Relaxed structures from a DFT study of Zn at the Σ9 (221)[1-10] symmetric tilt grain boundary in fcc Cu

They can include metastable forms and reference structures, such as a clean host or a free molecule. Learned potentials proposed many of the starting structures, and made any amorphous part.

A periodic cell (Cu159Zn), relaxed in r2SCAN with the first 24 atoms held:
160
Lattice="5.0567 7.5851 0 -5.0567 7.5851 0 0 0 24.3459" pbc="T T T"
Cu 0 0.867 0.545
Cu -2.528 8.452 0.545
Cu 0 8.452 0.545
Cu 2.528 8.452 0.545
Cu -1.264 2.915 1.049
Cu 1.264 2.915 1.049
Cu -1.264 10.5 1.049
Cu 1.264 10.5 1.049
Cu -2.529 5.087 1.557
Cu 0 5.087 1.557
Cu 2.529 5.087 1.557
Cu 0 12.672 1.557
Cu -3.793 8.88 22.789
Cu -1.264 8.88 22.789
Cu 1.264 8.88 22.789
Cu 3.793 8.88 22.789
Cu -2.529 6.708 23.297
Cu 0 6.707 23.297
Cu 2.529 6.708 23.297
Cu 0 14.293 23.297
Cu -1.264 4.66 23.801
Cu 1.264 4.66 23.801
Cu -1.264 12.245 23.801
Cu 1.264 12.245 23.801
Cu -3.789 7.141 2.217
Cu -1.26 7.141 2.215
Cu 1.268 7.141 2.217
Cu 3.796 7.142 2.217
Cu 0.008 1.673 2.86
Cu -2.521 9.258 2.859
Cu 0.008 9.258 2.858
Cu 2.536 9.258 2.86
Cu -1.256 3.808 3.385
Cu 1.273 3.808 3.384
Cu -1.256 11.394 3.384
Cu 1.273 11.393 3.385
Cu -2.518 5.9 3.987
Cu 0.01 5.9 3.986
Cu 2.539 5.9 3.988
Cu 0.01 13.486 3.988
Cu -3.778 7.99 4.621
Cu -1.25 7.989 4.617
Cu 1.278 7.99 4.62
Cu 3.806 7.99 4.622
Cu 0.015 2.533 5.192
Cu -2.513 10.119 5.189
Cu 0.016 10.118 5.189
Cu 2.544 10.118 5.192
Cu -1.247 4.641 5.771
Cu 1.279 4.643 5.769
Cu -1.247 12.227 5.77
Cu 1.283 12.228 5.769
Cu -2.508 6.727 6.397
Cu 0.021 6.727 6.397
Cu 2.549 6.727 6.4
Cu 0.02 14.312 6.4
Cu -3.773 8.835 6.981
Cu -1.242 8.831 6.972
Cu 1.288 8.835 6.982
Cu 3.814 8.835 6.983
Cu -2.512 10.97 7.543
Cu 0.03 10.969 7.543
Cu 0.021 3.381 7.551
Cu 2.554 10.966 7.551
Cu -1.238 5.471 8.18
Cu 1.291 5.468 8.181
Cu -1.238 13.054 8.184
Cu 1.29 13.054 8.181
Cu -5.032 7.559 8.79
Cu -2.509 7.55 8.79
Cu 0.037 7.55 8.79
Cu 2.559 7.558 8.79
Cu -1.235 2.112 9.314
Cu 1.279 2.111 9.317
Zn -1.236 9.691 9.317
Cu 1.308 9.696 9.316
Cu -2.494 4.234 9.954
Cu 0.03 4.234 9.954
Cu 2.554 4.242 9.964
Cu 0.039 11.827 9.963
Cu -3.758 6.287 10.619
Cu -1.23 6.286 10.618
Cu 1.297 6.287 10.619
Cu 3.826 6.285 10.621
Cu 0.035 0.868 11.129
Cu 2.571 8.454 11.13
Cu -2.499 8.452 11.152
Cu 0.049 8.451 11.153
Cu -1.227 2.919 11.627
Cu 1.297 2.92 11.631
Cu -1.227 10.51 11.643
Cu 1.306 10.505 11.63
Cu -2.502 6.693 12.723
Cu 0.023 6.692 12.723
Cu 2.551 6.706 12.72
Cu 0.026 14.291 12.72
Cu -1.24 4.651 13.233
Cu 1.291 4.657 13.231
Cu -1.24 12.25 13.233
Cu 1.286 12.242 13.229
Cu 0.028 2.486 13.734
Cu -2.501 10.073 13.735
Cu 0.03 10.071 13.734
Cu 2.557 10.07 13.733
Cu -3.767 8.017 14.391
Cu -1.24 8.017 14.387
Cu 1.287 8.016 14.391
Cu 3.817 8.017 14.39
Cu -2.506 5.899 15.039
Cu 0.021 5.899 15.039
Cu 2.55 5.902 15.038
Cu 0.022 13.488 15.038
Cu -1.243 3.763 15.565
Cu 1.286 3.765 15.563
Cu 1.286 11.35 15.562
Cu -1.243 11.35 15.562
Cu 0.021 1.673 16.164
Cu -2.507 9.258 16.165
Cu 0.02 9.258 16.164
Cu 2.548 9.258 16.164
Cu -3.775 7.168 16.797
Cu -1.247 7.169 16.796
Cu 1.281 7.168 16.797
Cu 3.81 7.169 16.797
Cu -2.512 5.04 17.369
Cu 0.016 5.041 17.369
Cu 2.545 5.041 17.368
Cu 0.016 12.626 17.367
Cu -1.249 2.932 17.949
Cu 1.28 2.932 17.949
Cu -1.249 10.518 17.948
Cu 1.279 10.518 17.948
Cu 0.013 0.847 18.575
Cu -2.516 8.431 18.575
Cu 0.013 8.431 18.574
Cu 2.541 8.431 18.575
Cu -3.781 6.324 19.157
Cu -1.252 6.324 19.157
Cu 1.276 6.324 19.157
Cu 3.805 6.324 19.157
Cu -2.518 4.196 19.727
Cu 0.011 4.196 19.727
Cu 2.539 4.196 19.727
Cu 0.011 11.781 19.727
Cu -1.257 2.105 20.358
Cu 1.271 2.106 20.358
Cu -1.257 9.691 20.358
Cu 1.271 9.691 20.358
Cu 0.007 0.015 20.962
Cu -2.522 7.599 20.962
Cu 0.007 7.6 20.962
Cu 2.535 7.6 20.963
Cu -1.259 5.464 21.487
Cu 1.27 5.465 21.487
Cu -1.259 13.05 21.487
Cu 1.269 13.05 21.487
Cu 0.003 3.348 22.13
Cu -2.526 10.933 22.13
Cu 0.003 10.933 22.13
Cu 2.531 10.933 22.13

A slab (Cu159Zn), relaxed in r2SCAN with the first 24 atoms held:
160
Lattice="5.0567 7.5851 0 -5.0567 7.5851 0 0 0 36.21" pbc="T T F"
Cu -3.795 8.882 16.549
Cu -1.267 8.882 16.549
Cu 1.262 8.882 16.549
Cu 3.79 8.882 16.549
Cu -2.531 6.708 17.066
Cu -0.002 6.707 17.066
Cu 2.526 6.708 17.066
Cu -0.002 14.293 17.066
Cu -1.267 4.665 17.564
Cu 1.262 4.665 17.564
Cu -1.267 12.25 17.564
Cu 1.262 12.25 17.564
Cu -0.002 0.872 18.65
Cu -2.531 8.457 18.65
Cu -0.002 8.457 18.65
Cu 2.526 8.457 18.65
Cu -1.267 2.915 19.148
Cu 1.262 2.915 19.148
Cu -1.267 10.5 19.148
Cu 1.262 10.5 19.148
Cu -2.531 5.089 19.665
Cu -0.002 5.089 19.665
Cu 2.526 5.089 19.665
Cu -0.002 12.674 19.665
Cu -2.524 6.701 6.481
Cu 0.004 6.701 6.48
Cu 2.532 6.701 6.48
Cu 0.004 14.286 6.481
Cu -1.26 4.63 6.991
Cu 1.268 4.63 6.991
Cu -1.26 12.215 6.991
Cu 1.268 12.215 6.991
Cu 0.004 2.544 7.544
Cu -2.524 10.129 7.544
Cu 0.004 10.129 7.544
Cu 2.533 10.129 7.544
Cu -3.788 8.055 8.107
Cu -1.26 8.055 8.107
Cu 1.268 8.055 8.107
Cu 3.797 8.055 8.107
Cu -2.524 5.918 8.774
Cu 0.004 5.918 8.774
Cu 2.533 5.918 8.774
Cu 0.004 13.503 8.775
Cu -1.26 3.784 9.338
Cu 1.268 3.784 9.338
Cu -1.261 11.369 9.338
Cu 1.268 11.369 9.338
Cu 0.004 1.676 9.927
Cu -2.524 9.261 9.927
Cu 0.004 9.261 9.927
Cu 2.532 9.261 9.927
Cu -3.79 7.175 10.537
Cu -1.261 7.175 10.536
Cu 1.267 7.175 10.537
Cu 3.796 7.174 10.537
Cu -2.526 5.055 11.121
Cu 0.002 5.055 11.121
Cu 2.53 5.055 11.121
Cu 0.002 12.64 11.121
Cu -1.263 2.94 11.71
Cu 1.266 2.94 11.71
Cu -1.263 10.525 11.711
Cu 1.265 10.525 11.711
Cu 0.001 0.848 12.33
Cu -2.527 8.433 12.33
Cu 0.001 8.433 12.33
Cu 2.53 8.433 12.33
Cu -3.791 6.33 12.911
Cu -1.262 6.33 12.911
Cu 1.266 6.33 12.911
Cu 3.794 6.33 12.911
Cu -2.528 4.203 13.486
Cu 0.001 4.203 13.486
Cu 2.529 4.203 13.486
Cu 0.001 11.788 13.487
Cu -1.264 2.109 14.117
Cu 1.265 2.109 14.117
Cu -1.264 9.694 14.117
Cu 1.265 9.694 14.117
Cu 0 0.018 14.721
Cu -2.529 7.602 14.721
Cu -0.001 7.602 14.721
Cu 2.528 7.603 14.721
Cu -1.265 5.471 15.246
Cu 1.263 5.471 15.246
Cu -1.265 13.056 15.247
Cu 1.263 13.056 15.247
Cu -0.001 3.353 15.889
Cu -2.529 10.938 15.889
Cu -0.001 10.938 15.89
Cu 2.528 10.938 15.889
Cu -3.794 7.144 20.323
Cu -1.265 7.143 20.32
Cu 1.264 7.144 20.323
Cu 3.792 7.145 20.326
Cu -0.002 1.678 20.968
Cu -2.53 9.264 20.968
Cu -0.001 9.264 20.968
Cu 2.527 9.263 20.967
Cu -1.266 3.81 21.492
Cu 1.262 3.81 21.493
Cu -1.266 11.395 21.493
Cu 1.262 11.395 21.493
Cu -2.53 5.901 22.098
Cu -0.001 5.901 22.098
Cu 2.528 5.901 22.098
Cu -0.001 13.486 22.098
Cu -3.794 7.995 22.726
Cu -1.265 7.994 22.72
Cu 1.264 7.995 22.726
Cu 3.792 7.997 22.73
Cu -0.001 2.538 23.303
Cu -2.529 10.123 23.304
Cu 0 10.123 23.304
Cu 2.529 10.123 23.303
Cu -1.265 4.642 23.883
Cu 1.263 4.641 23.886
Cu -1.265 12.224 23.885
Cu 1.263 12.226 23.886
Cu -2.529 6.734 24.503
Cu -0.001 6.734 24.503
Cu 2.528 6.732 24.504
Cu -0.002 14.317 24.505
Cu -3.795 8.846 25.09
Cu -1.266 8.844 25.079
Cu 1.264 8.846 25.089
Cu 3.791 8.848 25.096
Cu -0.001 3.383 25.677
Cu -2.53 10.967 25.68
Cu 0.001 10.968 25.68
Cu 2.53 10.969 25.676
Cu -1.263 5.471 26.286
Cu 1.262 5.471 26.287
Cu -1.264 13.051 26.289
Cu 1.268 13.056 26.287
Cu -2.527 7.58 26.879
Cu 0 7.58 26.879
Cu 2.529 7.575 26.877
Cu -0.001 15.16 26.878
Cu -1.263 2.127 27.441
Cu 1.261 2.124 27.435
Cu -1.263 9.706 27.423
Cu 1.27 9.71 27.434
Cu -2.525 4.265 28.108
Cu -0.002 4.264 28.108
Cu 2.526 4.26 28.109
Cu 0.004 11.845 28.109
Cu -3.792 6.335 28.671
Cu -1.263 6.341 28.669
Cu 1.266 6.335 28.67
Cu 3.793 6.333 28.67
Cu -0.002 0.834 29.224
Cu -2.532 8.423 29.226
Cu 0.006 8.423 29.225
Cu 2.533 8.419 29.223
Cu -1.263 2.907 29.735
Cu 1.254 2.907 29.737
Cu 1.277 10.492 29.737
Zn -1.263 10.516 29.826

A slab (Cu159Zn), relaxed in r2SCAN with the first 24 atoms held:
160
Lattice="5.0567 7.5851 0 -5.0567 7.5851 0 0 0 36.21" pbc="T T F"
Cu -3.795 8.882 16.549
Cu -1.267 8.882 16.549
Cu 1.262 8.882 16.549
Cu 3.79 8.882 16.549
Cu -2.531 6.708 17.066
Cu -0.002 6.707 17.066
Cu 2.526 6.708 17.066
Cu -0.002 14.293 17.066
Cu -1.267 4.665 17.564
Cu 1.262 4.665 17.564
Cu -1.267 12.25 17.564
Cu 1.262 12.25 17.564
Cu -0.002 0.872 18.65
Cu -2.531 8.457 18.65
Cu -0.002 8.457 18.65
Cu 2.526 8.457 18.65
Cu -1.267 2.915 19.148
Cu 1.262 2.915 19.148
Cu -1.267 10.5 19.148
Cu 1.262 10.5 19.148
Cu -2.531 5.089 19.665
Cu -0.002 5.089 19.665
Cu 2.526 5.089 19.665
Cu -0.002 12.674 19.665
Cu -2.523 6.702 6.481
Cu 0.006 6.702 6.481
Cu 2.534 6.702 6.481
Cu 0.005 14.287 6.481
Cu -1.259 4.631 6.992
Cu 1.269 4.631 6.992
Cu -1.259 12.216 6.992
Cu 1.27 12.216 6.992
Cu 0.005 2.545 7.544
Cu -2.523 10.13 7.544
Cu 0.005 10.13 7.545
Cu 2.534 10.13 7.545
Cu -3.787 8.056 8.108
Cu -1.259 8.056 8.107
Cu 1.27 8.056 8.108
Cu 3.798 8.056 8.108
Cu -2.523 5.919 8.775
Cu 0.006 5.919 8.775
Cu 2.534 5.919 8.775
Cu 0.005 13.504 8.775
Cu -1.259 3.785 9.338
Cu 1.269 3.785 9.338
Cu -1.259 11.37 9.339
Cu 1.269 11.37 9.339
Cu 0.005 1.677 9.927
Cu -2.523 9.262 9.927
Cu 0.005 9.262 9.928
Cu 2.534 9.262 9.928
Cu -3.788 7.175 10.537
Cu -1.26 7.175 10.537
Cu 1.268 7.175 10.537
Cu 3.797 7.175 10.537
Cu -2.525 5.055 11.121
Cu 0.003 5.056 11.121
Cu 2.531 5.056 11.121
Cu 0.003 12.641 11.122
Cu -1.262 2.941 11.711
Cu 1.267 2.941 11.711
Cu -1.262 10.526 11.711
Cu 1.267 10.526 11.711
Cu 0.002 0.848 12.33
Cu -2.526 8.433 12.33
Cu 0.002 8.433 12.33
Cu 2.531 8.434 12.33
Cu -3.79 6.33 12.911
Cu -1.262 6.33 12.911
Cu 1.267 6.33 12.911
Cu 3.795 6.33 12.911
Cu -2.527 4.203 13.486
Cu 0.001 4.204 13.486
Cu 2.53 4.203 13.486
Cu 0.002 11.788 13.486
Cu -1.263 2.109 14.117
Cu 1.265 2.109 14.117
Cu -1.263 9.694 14.117
Cu 1.265 9.694 14.117
Cu 0 0.018 14.721
Cu -2.528 7.603 14.721
Cu 0 7.603 14.722
Cu 2.529 7.603 14.721
Cu -1.265 5.471 15.246
Cu 1.264 5.471 15.246
Cu -1.264 13.056 15.247
Cu 1.264 13.056 15.246
Cu -0.001 3.353 15.89
Cu -2.529 10.938 15.889
Cu 0 10.938 15.889
Cu 2.528 10.938 15.889
Cu -3.794 7.145 20.325
Cu -1.266 7.145 20.324
Cu 1.263 7.145 20.325
Cu 3.791 7.145 20.324
Cu -0.002 1.678 20.968
Cu -2.53 9.263 20.968
Cu -0.002 9.263 20.968
Cu 2.527 9.263 20.968
Cu -1.266 3.811 21.494
Cu 1.262 3.81 21.494
Cu -1.266 11.396 21.491
Cu 1.263 11.395 21.493
Cu -2.529 5.902 22.098
Cu -0.001 5.902 22.098
Cu 2.528 5.902 22.098
Cu -0.001 13.487 22.098
Cu -3.794 7.996 22.73
Cu -1.265 7.996 22.727
Cu 1.264 7.996 22.73
Cu 3.791 7.996 22.73
Cu -0.001 2.537 23.304
Cu -2.528 10.124 23.303
Cu -0.001 10.124 23.302
Cu 2.529 10.122 23.304
Cu -1.265 4.641 23.887
Cu 1.263 4.641 23.884
Cu -1.265 12.225 23.882
Cu 1.263 12.226 23.884
Cu -2.529 6.733 24.503
Cu -0.001 6.733 24.503
Cu 2.527 6.732 24.505
Cu -0.001 14.318 24.505
Cu -3.792 8.85 25.092
Cu -1.265 8.847 25.091
Cu 1.261 8.85 25.092
Cu 3.792 8.845 25.096
Cu 0 3.382 25.677
Cu -2.529 10.968 25.679
Cu 0 10.968 25.679
Cu 2.529 10.967 25.677
Cu -1.263 5.47 26.289
Cu 1.264 5.468 26.286
Cu -1.263 13.054 26.286
Cu 1.267 13.054 26.286
Cu -2.527 7.579 26.877
Cu 0.002 7.579 26.877
Cu 2.529 7.576 26.877
Cu 0.002 15.161 26.877
Cu -1.263 2.126 27.439
Cu 1.264 2.123 27.441
Cu -1.263 9.711 27.436
Cu 1.267 9.709 27.44
Cu -2.524 4.26 28.107
Cu -0.001 4.26 28.107
Cu 2.524 4.257 28.107
Cu 0.009 11.842 28.106
Cu -3.78 6.337 28.675
Cu -1.262 6.338 28.67
Cu 1.256 6.337 28.674
Zn 3.795 6.294 28.823
Cu 0.006 0.843 29.231
Cu -2.524 8.428 29.223
Cu -0.001 8.427 29.223
Cu 2.526 8.429 29.23
Cu -1.262 2.912 29.737
Cu 1.264 2.912 29.738
Cu -1.262 10.498 29.733
Cu 1.268 10.497 29.738

A slab (Cu159Zn), relaxed in r2SCAN with the first 24 atoms held:
160
Lattice="5.0567 7.5851 0 -5.0567 7.5851 0 0 0 36.21" pbc="T T F"
Cu -3.795 8.882 16.549
Cu -1.267 8.882 16.549
Cu 1.262 8.882 16.549
Cu 3.79 8.882 16.549
Cu -2.531 6.708 17.066
Cu -0.002 6.707 17.066
Cu 2.526 6.708 17.066
Cu -0.002 14.293 17.066
Cu -1.267 4.665 17.564
Cu 1.262 4.665 17.564
Cu -1.267 12.25 17.564
Cu 1.262 12.25 17.564
Cu -0.002 0.872 18.65
Cu -2.531 8.457 18.65
Cu -0.002 8.457 18.65
Cu 2.526 8.457 18.65
Cu -1.267 2.915 19.148
Cu 1.262 2.915 19.148
Cu -1.267 10.5 19.148
Cu 1.262 10.5 19.148
Cu -2.531 5.089 19.665
Cu -0.002 5.089 19.665
Cu 2.526 5.089 19.665
Cu -0.002 12.674 19.665
Cu -2.524 6.701 6.481
Cu 0.004 6.701 6.481
Cu 2.533 6.701 6.481
Cu 0.005 14.286 6.482
Cu -1.26 4.63 6.992
Cu 1.269 4.63 6.992
Cu -1.26 12.215 6.992
Cu 1.269 12.215 6.992
Cu 0.005 2.544 7.545
Cu -2.524 10.129 7.545
Cu 0.004 10.129 7.544
Cu 2.533 10.129 7.544
Cu -3.788 8.055 8.108
Cu -1.26 8.055 8.108
Cu 1.269 8.056 8.107
Cu 3.797 8.056 8.108
Cu -2.524 5.918 8.775
Cu 0.005 5.918 8.775
Cu 2.533 5.918 8.775
Cu 0.005 13.503 8.775
Cu -1.26 3.784 9.338
Cu 1.268 3.784 9.339
Cu -1.26 11.369 9.339
Cu 1.268 11.369 9.338
Cu 0.004 1.676 9.928
Cu -2.524 9.261 9.928
Cu 0.004 9.261 9.927
Cu 2.533 9.261 9.927
Cu -3.789 7.175 10.537
Cu -1.261 7.175 10.537
Cu 1.268 7.175 10.537
Cu 3.796 7.175 10.537
Cu -2.526 5.055 11.121
Cu 0.002 5.055 11.121
Cu 2.531 5.055 11.121
Cu 0.002 12.64 11.121
Cu -1.262 2.94 11.711
Cu 1.266 2.94 11.711
Cu -1.262 10.525 11.711
Cu 1.266 10.525 11.711
Cu 0.001 0.848 12.33
Cu -2.527 8.433 12.33
Cu 0.001 8.433 12.33
Cu 2.53 8.433 12.33
Cu -3.791 6.33 12.911
Cu -1.262 6.33 12.911
Cu 1.266 6.33 12.911
Cu 3.795 6.33 12.912
Cu -2.527 4.203 13.486
Cu 0.001 4.203 13.486
Cu 2.529 4.203 13.486
Cu 0.001 11.788 13.487
Cu -1.263 2.109 14.117
Cu 1.265 2.109 14.117
Cu -1.263 9.694 14.117
Cu 1.265 9.694 14.117
Cu 0 0.017 14.721
Cu -2.528 7.603 14.721
Cu 0 7.602 14.721
Cu 2.528 7.603 14.721
Cu -1.265 5.471 15.246
Cu 1.264 5.471 15.246
Cu -1.265 13.056 15.247
Cu 1.264 13.056 15.247
Cu -0.001 3.353 15.889
Cu -2.529 10.938 15.889
Cu -0.001 10.938 15.89
Cu 2.528 10.938 15.889
Cu -3.794 7.145 20.324
Cu -1.266 7.145 20.324
Cu 1.263 7.145 20.324
Cu 3.791 7.145 20.325
Cu -0.002 1.678 20.967
Cu -2.53 9.263 20.968
Cu -0.002 9.263 20.968
Cu 2.526 9.263 20.967
Cu -1.267 3.81 21.493
Cu 1.262 3.81 21.493
Cu -1.267 11.395 21.493
Cu 1.262 11.395 21.493
Cu -2.53 5.902 22.096
Cu -0.002 5.901 22.097
Cu 2.527 5.901 22.098
Cu -0.002 13.486 22.098
Cu -3.794 7.996 22.728
Cu -1.266 7.995 22.728
Cu 1.263 7.996 22.728
Cu 3.791 7.996 22.728
Cu -0.001 2.537 23.303
Cu -2.53 10.121 23.305
Cu -0.001 10.122 23.303
Cu 2.527 10.123 23.302
Cu -1.268 4.642 23.884
Cu 1.261 4.64 23.884
Cu -1.267 12.225 23.884
Cu 1.263 12.227 23.884
Cu -2.531 6.732 24.505
Cu -0.003 6.732 24.503
Cu 2.526 6.733 24.504
Cu -0.003 14.318 24.503
Cu -3.796 8.845 25.094
Cu -1.266 8.845 25.094
Cu 1.262 8.846 25.092
Cu 3.79 8.847 25.092
Cu -0.005 3.384 25.673
Cu -2.53 10.966 25.677
Cu 0.001 10.969 25.673
Cu 2.526 10.966 25.677
Cu -1.266 5.469 26.289
Cu 1.262 5.468 26.286
Cu -1.265 13.053 26.286
Cu 1.264 13.054 26.289
Cu -2.53 7.58 26.887
Cu -0.001 7.575 26.877
Cu 2.527 7.575 26.877
Cu -0.002 15.16 26.878
Cu -1.265 2.123 27.438
Cu 1.262 2.126 27.433
Cu -1.264 9.711 27.433
Cu 1.262 9.709 27.438
Cu -2.53 4.258 28.103
Cu 0 4.257 28.103
Cu 2.527 4.258 28.102
Cu -0.003 11.842 28.103
Cu -3.8 6.324 28.677
Cu -1.259 6.324 28.677
Cu 1.266 6.33 28.67
Cu 3.789 6.33 28.67
Cu -0.011 0.834 29.228
Cu 0.008 8.42 29.228
Cu 2.527 8.42 29.223
Zn -2.529 8.373 29.389
Cu -1.268 2.909 29.732
Cu 1.261 2.912 29.736
Cu -1.264 10.497 29.736
Cu 1.265 10.495 29.732

A slab (Cu160Zn), relaxed in r2SCAN with the first 24 atoms held:
161
Lattice="5.0567 7.5851 0 -5.0567 7.5851 0 0 0 36.21" pbc="T T F"
Cu -3.795 8.882 16.549
Cu -1.267 8.882 16.549
Cu 1.262 8.882 16.549
Cu 3.79 8.882 16.549
Cu -2.531 6.708 17.066
Cu -0.002 6.707 17.066
Cu 2.526 6.708 17.066
Cu -0.002 14.293 17.066
Cu -1.267 4.665 17.564
Cu 1.262 4.665 17.564
Cu -1.267 12.25 17.564
Cu 1.262 12.25 17.564
Cu -0.002 0.872 18.65
Cu -2.531 8.457 18.65
Cu -0.002 8.457 18.65
Cu 2.526 8.457 18.65
Cu -1.267 2.915 19.148
Cu 1.262 2.915 19.148
Cu -1.267 10.5 19.148
Cu 1.262 10.5 19.148
Cu -2.531 5.089 19.665
Cu -0.002 5.089 19.665
Cu 2.526 5.089 19.665
Cu -0.002 12.674 19.665
Zn -3.781 8.808 5.898
Cu -2.527 6.709 6.44
Cu 0.019 14.296 6.439
Cu 0.009 6.698 6.47
Cu 2.54 6.698 6.47
Cu -1.264 4.639 6.983
Cu 1.274 4.618 6.955
Cu -1.244 12.225 6.983
Cu 1.274 12.213 6.991
Cu -0.001 2.564 7.534
Cu -2.507 10.15 7.535
Cu 0.012 10.132 7.545
Cu 2.537 10.132 7.545
Cu 3.793 8.05 8.107
Cu -1.245 8.05 8.107
Cu 1.274 8.051 8.101
Cu -3.782 8.018 8.197
Cu -2.514 5.907 8.772
Cu 0.012 5.91 8.762
Cu 2.535 5.91 8.761
Cu 0.005 13.493 8.772
Cu -1.255 3.785 9.338
Cu 1.273 3.789 9.344
Cu -1.255 11.371 9.338
Cu 1.274 11.37 9.34
Cu 0.006 1.683 9.934
Cu -2.515 9.269 9.934
Cu 0.011 9.261 9.925
Cu 2.536 9.261 9.924
Cu -1.253 7.171 10.534
Cu 1.272 7.171 10.529
Cu 3.797 7.17 10.534
Cu -3.785 7.165 10.55
Cu -2.522 5.052 11.127
Cu 0.005 5.057 11.119
Cu 2.536 5.057 11.118
Cu 0.006 12.637 11.126
Cu -1.259 2.941 11.712
Cu 1.27 2.944 11.717
Cu -1.258 10.526 11.712
Cu 1.27 10.524 11.711
Cu 0.004 0.848 12.328
Cu -2.523 8.433 12.328
Cu 0.006 8.432 12.325
Cu 2.532 8.432 12.325
Cu -3.787 6.328 12.916
Cu -1.258 6.33 12.914
Cu 1.269 6.33 12.909
Cu 3.797 6.329 12.914
Cu -2.524 4.202 13.488
Cu 0.003 4.206 13.485
Cu 2.533 4.206 13.485
Cu 0.003 11.788 13.488
Cu -1.262 2.108 14.116
Cu 1.267 2.109 14.117
Cu -1.262 9.693 14.116
Cu 1.267 9.693 14.115
Cu 0.002 0.018 14.72
Cu -2.527 7.603 14.72
Cu 0.002 7.603 14.72
Cu 2.529 7.603 14.72
Cu -1.263 5.47 15.249
Cu 1.265 5.471 15.247
Cu -1.264 13.056 15.249
Cu 1.265 13.054 15.249
Cu 0 3.353 15.889
Cu -2.528 10.938 15.889
Cu 0 10.937 15.89
Cu 2.528 10.937 15.89
Cu -3.793 7.145 20.325
Cu -1.265 7.145 20.324
Cu 1.264 7.145 20.324
Cu 3.792 7.145 20.323
Cu -0.001 1.678 20.967
Cu -2.53 9.263 20.967
Cu -0.001 9.263 20.966
Cu 2.527 9.263 20.966
Cu -1.265 3.81 21.492
Cu 1.263 3.809 21.492
Cu -1.265 11.395 21.492
Cu 1.264 11.395 21.492
Cu -2.528 5.901 22.096
Cu 0 5.901 22.096
Cu 2.529 5.901 22.097
Cu 0 13.486 22.097
Cu -3.792 7.995 22.728
Cu -1.264 7.995 22.727
Cu 1.265 7.996 22.727
Cu 3.793 7.995 22.727
Cu 0.001 2.537 23.302
Cu -2.527 10.122 23.302
Cu 0.001 10.122 23.302
Cu 2.529 10.122 23.302
Cu -1.264 4.64 23.883
Cu 1.265 4.64 23.883
Cu -1.263 12.225 23.884
Cu 1.265 12.225 23.883
Cu -2.528 6.733 24.502
Cu 0.001 6.733 24.503
Cu 2.529 6.733 24.503
Cu 0 14.318 24.503
Cu -3.791 8.847 25.092
Cu -1.263 8.847 25.092
Cu 1.265 8.847 25.092
Cu 3.793 8.847 25.092
Cu 0.002 3.382 25.676
Cu -2.526 10.967 25.676
Cu 0.002 10.967 25.676
Cu 2.531 10.966 25.676
Cu -1.261 5.468 26.286
Cu 1.267 5.468 26.285
Cu -1.261 13.053 26.286
Cu 1.267 13.053 26.285
Cu -2.526 7.576 26.874
Cu 0.003 7.576 26.875
Cu 2.531 7.576 26.875
Cu 0.003 15.161 26.875
Cu -1.261 2.125 27.438
Cu 1.267 2.126 27.438
Cu -1.261 9.71 27.438
Cu 1.268 9.71 27.439
Cu -2.525 4.263 28.105
Cu 0.003 4.262 28.105
Cu 2.531 4.262 28.105
Cu 0.003 11.848 28.105
Cu -3.789 6.336 28.668
Cu -1.261 6.336 28.668
Cu 1.267 6.336 28.668
Cu 3.796 6.336 28.669
Cu 0.003 0.837 29.222
Cu -2.525 8.422 29.221
Cu 0.003 8.422 29.221
Cu 2.532 8.422 29.221
Cu -1.261 2.908 29.732
Cu 1.267 2.908 29.732
Cu -1.261 10.494 29.731
Cu 1.268 10.494 29.731
